Relaxed structures from a DFT study of Al(CH3)2 adsorbed on Al-terminated γ-TiAl(110)

They can include metastable forms and reference structures, such as a clean host or a free molecule. Learned potentials proposed many of the starting structures, and made any amorphous part.

A slab (Al49C2H6Ti36), relaxed in rev-vdW-DF2 with the first 48 atoms held:
93
Lattice="12.1905 0 0 -4.0635 11.2331 0 0 0 25" pbc="T T F"
Al 0 1.404 6
Al 4.064 1.404 6
Al 8.127 1.404 6
Al 0 4.212 6
Al 4.064 4.212 6
Al 8.127 4.212 6
Al 0 7.021 6
Al 4.064 7.021 6
Al 8.127 7.021 6
Al 0 9.829 6
Al 4.064 9.829 6
Al 8.127 9.829 6
Ti 2.032 0 7.404
Ti 6.095 0 7.404
Ti 10.159 0 7.404
Ti 2.032 2.808 7.404
Ti 6.095 2.808 7.404
Ti 10.159 2.808 7.404
Ti -2.032 5.617 7.404
Ti 2.032 5.617 7.404
Ti 6.095 5.617 7.404
Ti -2.032 8.425 7.404
Ti 2.032 8.425 7.404
Ti 6.095 8.425 7.404
Al 0 1.404 8.808
Al 4.064 1.404 8.808
Al 8.127 1.404 8.808
Al 0 4.212 8.808
Al 4.064 4.212 8.808
Al 8.127 4.212 8.808
Al 0 7.021 8.808
Al 4.064 7.021 8.808
Al 8.127 7.021 8.808
Al 0 9.829 8.808
Al 4.064 9.829 8.808
Al 8.127 9.829 8.808
Ti 2.032 0 10.212
Ti 6.095 0 10.212
Ti 10.159 0 10.212
Ti 2.032 2.808 10.212
Ti 6.095 2.808 10.212
Ti 10.159 2.808 10.212
Ti -2.032 5.617 10.212
Ti 2.032 5.617 10.212
Ti 6.095 5.617 10.212
Ti -2.032 8.425 10.212
Ti 2.032 8.425 10.212
Ti 6.095 8.425 10.212
Al 0.004 1.41 11.642
Al 4.069 1.422 11.637
Al 8.123 1.379 11.622
Al -0.007 4.198 11.626
Al 4.068 4.232 11.647
Al 8.132 4.204 11.608
Al -0.012 7.019 11.635
Al 8.14 7.04 11.614
Al 0.003 9.841 11.624
Al 4.055 9.797 11.646
Al 8.133 9.841 11.633
Al 4.053 7.009 11.662
Ti 2.045 0.043 13.044
Ti 6.143 2.808 13.024
Ti 10.105 2.775 13.026
Ti 6.208 5.636 13.038
Ti 10.124 5.612 12.987
Ti -2.013 8.447 13.016
Ti 2.039 11.202 13.038
Ti 6.08 11.209 13.047
Ti 2.054 2.852 13.089
Ti 1.935 5.617 13.056
Ti 1.962 8.382 13.1
Ti 6.137 8.409 13.072
Al -0.135 4.172 14.331
Al 4.213 4.219 14.338
Al -0.013 9.866 14.346
Al -0.024 1.411 14.354
Al 4.103 1.428 14.359
Al 8.119 1.372 14.362
Al 8.155 4.207 14.36
Al 4.117 6.985 14.361
Al 8.207 7.037 14.373
Al 4.053 9.781 14.37
Al 8.161 9.844 14.36
Al -0.216 7.013 14.727
Al 2.046 5.322 15.61
C -0.462 7.158 16.723
H -1.302 7.856 16.881
H -0.735 6.202 17.198
H 0.413 7.567 17.252
C 2.202 5.099 17.561
H 2.998 4.379 17.806
H 1.26 4.731 17.996
H 2.445 6.055 18.048

A slab (Al49C2H6Ti36), relaxed in rev-vdW-DF2 with the first 48 atoms held:
93
Lattice="12.1905 0 0 -4.0635 11.2331 0 0 0 25" pbc="T T F"
Al 0 1.404 6
Al 4.064 1.404 6
Al 8.127 1.404 6
Al 0 4.212 6
Al 4.064 4.212 6
Al 8.127 4.212 6
Al 0 7.021 6
Al 4.064 7.021 6
Al 8.127 7.021 6
Al 0 9.829 6
Al 4.064 9.829 6
Al 8.127 9.829 6
Ti 2.032 0 7.404
Ti 6.095 0 7.404
Ti 10.159 0 7.404
Ti 2.032 2.808 7.404
Ti 6.095 2.808 7.404
Ti 10.159 2.808 7.404
Ti -2.032 5.617 7.404
Ti 2.032 5.617 7.404
Ti 6.095 5.617 7.404
Ti -2.032 8.425 7.404
Ti 2.032 8.425 7.404
Ti 6.095 8.425 7.404
Al 0 1.404 8.808
Al 4.064 1.404 8.808
Al 8.127 1.404 8.808
Al 0 4.212 8.808
Al 4.064 4.212 8.808
Al 8.127 4.212 8.808
Al 0 7.021 8.808
Al 4.064 7.021 8.808
Al 8.127 7.021 8.808
Al 0 9.829 8.808
Al 4.064 9.829 8.808
Al 8.127 9.829 8.808
Ti 2.032 0 10.212
Ti 6.095 0 10.212
Ti 10.159 0 10.212
Ti 2.032 2.808 10.212
Ti 6.095 2.808 10.212
Ti 10.159 2.808 10.212
Ti -2.032 5.617 10.212
Ti 2.032 5.617 10.212
Ti 6.095 5.617 10.212
Ti -2.032 8.425 10.212
Ti 2.032 8.425 10.212
Ti 6.095 8.425 10.212
Al 0.004 1.41 11.641
Al 4.069 1.422 11.637
Al 8.123 1.379 11.622
Al -0.007 4.198 11.626
Al 4.068 4.232 11.647
Al 8.132 4.204 11.608
Al -0.012 7.019 11.635
Al 8.14 7.04 11.614
Al 0.003 9.841 11.624
Al 4.055 9.798 11.646
Al 8.133 9.841 11.632
Al 4.053 7.009 11.662
Ti 2.045 0.043 13.044
Ti 6.142 2.808 13.024
Ti 10.106 2.776 13.027
Ti 6.207 5.636 13.038
Ti 10.123 5.612 12.987
Ti -2.014 8.448 13.015
Ti 2.039 11.202 13.039
Ti 6.08 11.21 13.047
Ti 2.054 2.852 13.088
Ti 1.935 5.617 13.056
Ti 1.963 8.383 13.1
Ti 6.138 8.41 13.072
Al -0.133 4.173 14.331
Al 4.212 4.22 14.338
Al -0.013 9.866 14.345
Al -0.023 1.411 14.354
Al 4.103 1.429 14.359
Al 8.119 1.372 14.362
Al 8.155 4.207 14.36
Al 4.12 6.987 14.361
Al 8.207 7.037 14.373
Al 4.053 9.781 14.37
Al 8.161 9.845 14.36
Al -0.217 7.015 14.726
Al 2.047 5.331 15.61
C -0.466 7.155 16.722
H -1.318 7.839 16.878
H -0.724 6.195 17.198
H 0.401 7.58 17.252
C 2.213 5.124 17.563
H 3.051 4.454 17.811
H 1.295 4.702 17.998
H 2.399 6.096 18.044

A slab (Al49C2H6Ti36), relaxed in rev-vdW-DF2 with the first 48 atoms held:
93
Lattice="12.1905 0 0 -4.0635 11.2331 0 0 0 25" pbc="T T F"
Al 0 1.404 6
Al 4.064 1.404 6
Al 8.127 1.404 6
Al 0 4.212 6
Al 4.064 4.212 6
Al 8.127 4.212 6
Al 0 7.021 6
Al 4.064 7.021 6
Al 8.127 7.021 6
Al 0 9.829 6
Al 4.064 9.829 6
Al 8.127 9.829 6
Ti 2.032 0 7.404
Ti 6.095 0 7.404
Ti 10.159 0 7.404
Ti 2.032 2.808 7.404
Ti 6.095 2.808 7.404
Ti 10.159 2.808 7.404
Ti -2.032 5.617 7.404
Ti 2.032 5.617 7.404
Ti 6.095 5.617 7.404
Ti -2.032 8.425 7.404
Ti 2.032 8.425 7.404
Ti 6.095 8.425 7.404
Al 0 1.404 8.808
Al 4.064 1.404 8.808
Al 8.127 1.404 8.808
Al 0 4.212 8.808
Al 4.064 4.212 8.808
Al 8.127 4.212 8.808
Al 0 7.021 8.808
Al 4.064 7.021 8.808
Al 8.127 7.021 8.808
Al 0 9.829 8.808
Al 4.064 9.829 8.808
Al 8.127 9.829 8.808
Ti 2.032 0 10.212
Ti 6.095 0 10.212
Ti 10.159 0 10.212
Ti 2.032 2.808 10.212
Ti 6.095 2.808 10.212
Ti 10.159 2.808 10.212
Ti -2.032 5.617 10.212
Ti 2.032 5.617 10.212
Ti 6.095 5.617 10.212
Ti -2.032 8.425 10.212
Ti 2.032 8.425 10.212
Ti 6.095 8.425 10.212
Al -0.004 1.384 11.647
Al 4.07 1.419 11.626
Al 8.122 1.413 11.608
Al -0.005 4.194 11.637
Al 4.06 4.207 11.641
Al 8.131 4.237 11.622
Al -0.003 7.009 11.624
Al 4.058 7.009 11.632
Al 8.135 7.052 11.646
Al 0.012 9.83 11.635
Al 4.05 9.809 11.614
Al 8.138 9.84 11.662
Ti 6.13 0.004 12.987
Ti 6.149 2.841 13.027
Ti 10.111 2.809 13.024
Ti -2.04 5.647 13.038
Ti 2.019 5.574 13.044
Ti 6.111 5.64 13.047
Ti 2.014 8.402 13.015
Ti 5.983 11.214 13.038
Ti 2.128 0 13.056
Ti 2.009 2.764 13.088
Ti 6.053 8.44 13.072
Ti -1.963 8.467 13.1
Al -0.149 1.397 14.338
Al 4.197 1.445 14.331
Al 0.012 6.983 14.345
Al 8.099 1.409 14.36
Al -0.04 4.188 14.359
Al 4.087 4.206 14.354
Al 8.135 4.244 14.363
Al 4.03 7.005 14.36
Al 8.137 7.069 14.37
Al 3.983 9.812 14.373
Al 8.072 9.864 14.361
Al 0.216 9.834 14.726
Al 2.018 0.29 15.61
C 0.472 9.699 16.721
H 1.291 8.979 16.882
H 0.78 10.654 17.178
H -0.41 9.326 17.266
C 1.849 0.497 17.562
H 1.091 1.257 17.805
H 2.802 0.804 18.018
H -2.521 10.782 18.03

A slab (Al49C2H6Ti36), relaxed in rev-vdW-DF2 with the first 48 atoms held:
93
Lattice="12.1905 0 0 -4.0635 11.2331 0 0 0 25" pbc="T T F"
Al 0 1.404 6
Al 4.064 1.404 6
Al 8.127 1.404 6
Al 0 4.212 6
Al 4.064 4.212 6
Al 8.127 4.212 6
Al 0 7.021 6
Al 4.064 7.021 6
Al 8.127 7.021 6
Al 0 9.829 6
Al 4.064 9.829 6
Al 8.127 9.829 6
Ti 2.032 0 7.404
Ti 6.095 0 7.404
Ti 10.159 0 7.404
Ti 2.032 2.808 7.404
Ti 6.095 2.808 7.404
Ti 10.159 2.808 7.404
Ti -2.032 5.617 7.404
Ti 2.032 5.617 7.404
Ti 6.095 5.617 7.404
Ti -2.032 8.425 7.404
Ti 2.032 8.425 7.404
Ti 6.095 8.425 7.404
Al 0 1.404 8.808
Al 4.064 1.404 8.808
Al 8.127 1.404 8.808
Al 0 4.212 8.808
Al 4.064 4.212 8.808
Al 8.127 4.212 8.808
Al 0 7.021 8.808
Al 4.064 7.021 8.808
Al 8.127 7.021 8.808
Al 0 9.829 8.808
Al 4.064 9.829 8.808
Al 8.127 9.829 8.808
Ti 2.032 0 10.212
Ti 6.095 0 10.212
Ti 10.159 0 10.212
Ti 2.032 2.808 10.212
Ti 6.095 2.808 10.212
Ti 10.159 2.808 10.212
Ti -2.032 5.617 10.212
Ti 2.032 5.617 10.212
Ti 6.095 5.617 10.212
Ti -2.032 8.425 10.212
Ti 2.032 8.425 10.212
Ti 6.095 8.425 10.212
Al 0.001 1.417 11.622
Al 4.061 1.395 11.639
Al 8.128 1.396 11.639
Al 0.002 4.22 11.636
Al 4.061 4.21 11.635
Al 8.127 4.208 11.637
Al 0 7.025 11.637
Al 4.066 7.024 11.636
Al 8.125 7.013 11.636
Al -0.001 9.837 11.639
Al 4.066 9.839 11.639
Al 8.126 9.816 11.622
Ti 10.222 0.002 13.024
Ti 2.023 2.809 13.049
Ti 6.089 2.795 13.037
Ti 2.039 5.628 13.049
Ti 6.088 5.605 13.049
Ti 2.037 8.439 13.037
Ti 6.105 8.424 13.049
Ti -2.095 11.231 13.024
Ti 6.095 0 13.078
Ti 10.173 2.81 13.052
Ti -2.032 5.617 13.051
Ti -2.046 8.423 13.052
Al 0.002 1.416 14.372
Al 4.011 1.392 14.358
Al 8.176 1.394 14.355
Al 0.007 4.225 14.367
Al 4.056 4.202 14.37
Al 8.128 4.199 14.365
Al -0.001 7.033 14.365
Al 4.071 7.031 14.37
Al 8.121 7.008 14.367
Al -0.049 9.839 14.356
Al 4.115 9.841 14.357
Al 8.125 9.817 14.372
Al 6.095 -0.001 15.971
H 6.098 2.58 16.678
H 2.004 8.652 16.678
C 6.119 1.599 17.173
C 2.015 9.633 17.174
H 7.021 1.555 17.81
H 1.135 9.693 17.839
H 2.903 9.675 17.831
H 5.254 1.541 17.859

A slab (Al49C2H6Ti36), relaxed in rev-vdW-DF2 with the first 48 atoms held:
93
Lattice="12.1905 0 0 -4.0635 11.2331 0 0 0 25" pbc="T T F"
Al 0 1.404 6
Al 4.064 1.404 6
Al 8.127 1.404 6
Al 0 4.212 6
Al 4.064 4.212 6
Al 8.127 4.212 6
Al 0 7.021 6
Al 4.064 7.021 6
Al 8.127 7.021 6
Al 0 9.829 6
Al 4.064 9.829 6
Al 8.127 9.829 6
Ti 2.032 0 7.404
Ti 6.095 0 7.404
Ti 10.159 0 7.404
Ti 2.032 2.808 7.404
Ti 6.095 2.808 7.404
Ti 10.159 2.808 7.404
Ti -2.032 5.617 7.404
Ti 2.032 5.617 7.404
Ti 6.095 5.617 7.404
Ti -2.032 8.425 7.404
Ti 2.032 8.425 7.404
Ti 6.095 8.425 7.404
Al 0 1.404 8.808
Al 4.064 1.404 8.808
Al 8.127 1.404 8.808
Al 0 4.212 8.808
Al 4.064 4.212 8.808
Al 8.127 4.212 8.808
Al 0 7.021 8.808
Al 4.064 7.021 8.808
Al 8.127 7.021 8.808
Al 0 9.829 8.808
Al 4.064 9.829 8.808
Al 8.127 9.829 8.808
Ti 2.032 0 10.212
Ti 6.095 0 10.212
Ti 10.159 0 10.212
Ti 2.032 2.808 10.212
Ti 6.095 2.808 10.212
Ti 10.159 2.808 10.212
Ti -2.032 5.617 10.212
Ti 2.032 5.617 10.212
Ti 6.095 5.617 10.212
Ti -2.032 8.425 10.212
Ti 2.032 8.425 10.212
Ti 6.095 8.425 10.212
Al 0 1.409 11.637
Al 4.066 1.407 11.635
Al 8.125 1.396 11.636
Al -0.001 4.22 11.64
Al 4.066 4.222 11.639
Al 8.126 4.2 11.622
Al -0.003 7.011 11.639
Al 4.064 7.013 11.64
Al 8.128 7.033 11.622
Al -0.002 9.826 11.635
Al 4.064 9.825 11.637
Al 8.129 9.837 11.636
Ti 2.039 0.012 13.049
Ti 2.038 2.822 13.037
Ti 6.104 2.808 13.049
Ti 6.159 5.618 13.024
Ti 10.095 5.615 13.024
Ti -2.041 8.425 13.049
Ti 2.025 8.411 13.037
Ti 2.024 11.221 13.049
Ti 10.159 0 13.051
Ti 10.144 2.807 13.052
Ti 2.032 5.616 13.078
Ti 6.11 8.426 13.052
Al -0.001 1.417 14.365
Al 4.072 1.414 14.369
Al 8.12 1.391 14.367
Al -0.05 4.223 14.356
Al 4.116 4.225 14.357
Al 8.125 4.201 14.372
Al -0.052 7.008 14.357
Al 4.113 7.01 14.357
Al 8.129 7.032 14.372
Al -0.008 9.819 14.369
Al 4.064 9.816 14.365
Al 8.134 9.842 14.367
Al 2.03 5.616 15.972
H 2.059 3.035 16.677
H 2 8.196 16.679
C 2.063 4.016 17.174
C 1.992 7.215 17.174
H 1.19 4.063 17.85
H 2.957 4.071 17.82
H 1.094 7.16 17.816
H 2.861 7.166 17.856

A slab (Al49C2H6Ti36), relaxed in rev-vdW-DF2 with the first 48 atoms held:
93
Lattice="12.1905 0 0 -4.0635 11.2331 0 0 0 25" pbc="T T F"
Al 0 1.404 6
Al 4.064 1.404 6
Al 8.127 1.404 6
Al 0 4.212 6
Al 4.064 4.212 6
Al 8.127 4.212 6
Al 0 7.021 6
Al 4.064 7.021 6
Al 8.127 7.021 6
Al 0 9.829 6
Al 4.064 9.829 6
Al 8.127 9.829 6
Ti 2.032 0 7.404
Ti 6.095 0 7.404
Ti 10.159 0 7.404
Ti 2.032 2.808 7.404
Ti 6.095 2.808 7.404
Ti 10.159 2.808 7.404
Ti -2.032 5.617 7.404
Ti 2.032 5.617 7.404
Ti 6.095 5.617 7.404
Ti -2.032 8.425 7.404
Ti 2.032 8.425 7.404
Ti 6.095 8.425 7.404
Al 0 1.404 8.808
Al 4.064 1.404 8.808
Al 8.127 1.404 8.808
Al 0 4.212 8.808
Al 4.064 4.212 8.808
Al 8.127 4.212 8.808
Al 0 7.021 8.808
Al 4.064 7.021 8.808
Al 8.127 7.021 8.808
Al 0 9.829 8.808
Al 4.064 9.829 8.808
Al 8.127 9.829 8.808
Ti 2.032 0 10.212
Ti 6.095 0 10.212
Ti 10.159 0 10.212
Ti 2.032 2.808 10.212
Ti 6.095 2.808 10.212
Ti 10.159 2.808 10.212
Ti -2.032 5.617 10.212
Ti 2.032 5.617 10.212
Ti 6.095 5.617 10.212
Ti -2.032 8.425 10.212
Ti 2.032 8.425 10.212
Ti 6.095 8.425 10.212
Al -0.006 1.392 11.633
Al 4.072 1.435 11.646
Al 8.124 1.392 11.624
Al -0.013 4.193 11.614
Al 8.139 4.214 11.635
Al -0.005 7.029 11.608
Al 4.06 7 11.647
Al 8.134 7.035 11.626
Al 4.058 9.811 11.637
Al 8.123 9.823 11.641
Al 0.004 9.854 11.622
Al 4.074 4.224 11.662
Ti 2.047 0.023 13.047
Ti 6.087 0.03 13.038
Ti 10.141 2.785 13.016
Ti -1.997 5.621 12.988
Ti 1.919 5.597 13.038
Ti 1.984 8.425 13.024
Ti -1.978 8.457 13.027
Ti 6.082 11.19 13.044
Ti 1.99 2.823 13.072
Ti 6.164 2.85 13.099
Ti 6.192 5.616 13.056
Ti 6.073 8.381 13.088
Al 8.139 1.366 14.345
Al 3.914 7.014 14.338
Al 8.261 7.061 14.331
Al -0.034 1.388 14.36
Al 4.074 1.452 14.37
Al -0.08 4.196 14.374
Al 4.009 4.247 14.361
Al -0.028 7.026 14.36
Al 4.024 9.804 14.359
Al 8.15 9.822 14.354
Al 0.008 9.861 14.362
Al 8.342 4.218 14.726
Al 6.081 5.909 15.61
C 8.591 4.077 16.722
H 9.418 3.366 16.883
H 8.882 5.032 17.189
H 7.71 3.687 17.258
C 5.913 6.119 17.562
H 5.142 6.865 17.804
H 5.625 5.167 18.034
H 6.862 6.445 18.012

A slab (Al49C2H6Ti36), relaxed in rev-vdW-DF2 with the first 48 atoms held:
93
Lattice="12.1905 0 0 -4.0635 11.2331 0 0 0 25" pbc="T T F"
Al 0 1.404 6
Al 4.064 1.404 6
Al 8.127 1.404 6
Al 0 4.212 6
Al 4.064 4.212 6
Al 8.127 4.212 6
Al 0 7.021 6
Al 4.064 7.021 6
Al 8.127 7.021 6
Al 0 9.829 6
Al 4.064 9.829 6
Al 8.127 9.829 6
Ti 2.032 0 7.404
Ti 6.095 0 7.404
Ti 10.159 0 7.404
Ti 2.032 2.808 7.404
Ti 6.095 2.808 7.404
Ti 10.159 2.808 7.404
Ti -2.032 5.617 7.404
Ti 2.032 5.617 7.404
Ti 6.095 5.617 7.404
Ti -2.032 8.425 7.404
Ti 2.032 8.425 7.404
Ti 6.095 8.425 7.404
Al 0 1.404 8.808
Al 4.064 1.404 8.808
Al 8.127 1.404 8.808
Al 0 4.212 8.808
Al 4.064 4.212 8.808
Al 8.127 4.212 8.808
Al 0 7.021 8.808
Al 4.064 7.021 8.808
Al 8.127 7.021 8.808
Al 0 9.829 8.808
Al 4.064 9.829 8.808
Al 8.127 9.829 8.808
Ti 2.032 0 10.212
Ti 6.095 0 10.212
Ti 10.159 0 10.212
Ti 2.032 2.808 10.212
Ti 6.095 2.808 10.212
Ti 10.159 2.808 10.212
Ti -2.032 5.617 10.212
Ti 2.032 5.617 10.212
Ti 6.095 5.617 10.212
Ti -2.032 8.425 10.212
Ti 2.032 8.425 10.212
Ti 6.095 8.425 10.212
Al -0.005 1.413 11.608
Al 4.059 1.384 11.647
Al 8.134 1.418 11.626
Al 0.004 4.237 11.622
Al 4.058 4.194 11.637
Al 8.123 4.207 11.641
Al 4.06 7.009 11.624
Al 8.121 7.009 11.632
Al 0.008 7.052 11.646
Al 4.076 9.83 11.635
Al 8.114 9.809 11.614
Al 0.011 9.84 11.662
Ti 10.194 0.004 12.988
Ti 1.985 2.809 13.024
Ti 10.212 2.841 13.027
Ti -2.016 5.64 13.047
Ti 2.024 5.647 13.038
Ti 6.082 5.574 13.044
Ti 6.078 8.402 13.016
Ti -2.144 11.214 13.038
Ti 6.192 0 13.056
Ti 6.073 2.764 13.088
Ti -2.074 8.44 13.072
Ti 2.101 8.467 13.1
Al 3.914 1.397 14.338
Al 8.261 1.444 14.331
Al 4.076 6.983 14.345
Al -0.028 1.409 14.36
Al 0.008 4.244 14.362
Al 4.024 4.188 14.359
Al 8.15 4.206 14.354
Al 8.094 7.005 14.36
Al 0.01 7.069 14.37
Al 8.047 9.812 14.373
Al -0.055 9.863 14.36
Al 4.279 9.835 14.726
Al 6.081 0.289 15.61
C 4.528 9.693 16.722
H 5.362 8.988 16.881
H 4.812 10.649 17.191
H 3.651 9.295 17.256
C 5.912 0.497 17.562
H 5.122 1.223 17.806
H 6.853 0.849 18.009
H 1.588 10.772 18.036
